Relaxed point defects in Hf8N5 (P-4m2)

Each is one defect in a periodic cell, named by the atoms that it adds and removes. Nearby atoms may have rearranged, and its site needn't be the most stable one. Unless it was free, the lattice is the bulk crystal's, which may come from another functional.

One interstitial B atom (BHf40N25), relaxed in r2SCAN with the lattice free:
66
Lattice="0 0 9.1608 9.02 -4.51 0 4.51 9.02 0" pbc="T T T"
N 6.763 -2.25 0
N 0.002 0 0.004
N 4.505 0.005 0.001
N 9.017 -0.008 0.006
N 2.262 2.259 0.007
N 6.767 2.255 0.004
N 11.272 2.251 0.007
N 4.517 4.518 0.006
N 9.03 4.505 0.001
N 6.771 6.76 0
Hf 4.512 -2.255 0.098
Hf 9.02 -2.259 0.1
Hf 9.019 2.249 0.097
Hf 4.515 2.261 0.097
Hf 4.514 6.769 0.1
Hf 4.498 0.001 2.243
Hf 9.014 0.015 2.245
Hf 4.52 4.495 2.245
Hf 9.036 4.509 2.243
N 4.512 -2.255 2.262
Hf 6.749 -2.228 2.335
N 9.021 -2.235 2.271
Hf 0.002 0 2.254
N 4.513 2.247 2.257
Hf 11.263 2.231 2.336
Hf 2.272 2.279 2.336
Hf 6.767 2.255 2.349
N 9.021 2.263 2.257
N 4.513 6.745 2.271
Hf 6.785 6.738 2.335
Hf 4.512 -2.255 4.493
Hf 9.02 -2.253 4.476
Hf 9.012 2.247 4.487
Hf 4.522 2.263 4.487
Hf 4.514 6.763 4.476
N 6.754 -2.235 4.584
B 0.002 0 4.584
N 11.257 2.242 4.584
N 2.277 2.268 4.584
N 6.767 2.255 4.584
N 6.78 6.745 4.584
Hf 2.259 0.002 4.692
Hf 6.759 0.01 4.681
Hf 2.257 4.51 4.675
Hf 6.775 4.5 4.681
Hf 11.276 4.508 4.692
Hf 6.743 -2.241 6.832
Hf 11.25 2.237 6.833
Hf 2.284 2.273 6.833
Hf 6.767 2.255 6.819
Hf 6.791 6.751 6.832
Hf 0.002 0 6.914
N 2.277 0.001 6.896
Hf 4.527 0.008 6.923
N 6.775 0.001 6.911
Hf 9.021 -0.014 6.925
N 2.257 4.51 6.905
Hf 4.514 4.524 6.925
N 6.759 4.509 6.911
Hf 9.007 4.502 6.923
N 11.257 4.509 6.896
Hf 2.253 0.002 9.067
Hf 6.761 0.003 9.071
Hf 2.257 4.51 9.07
Hf 6.774 4.507 9.071
Hf 11.282 4.508 9.067
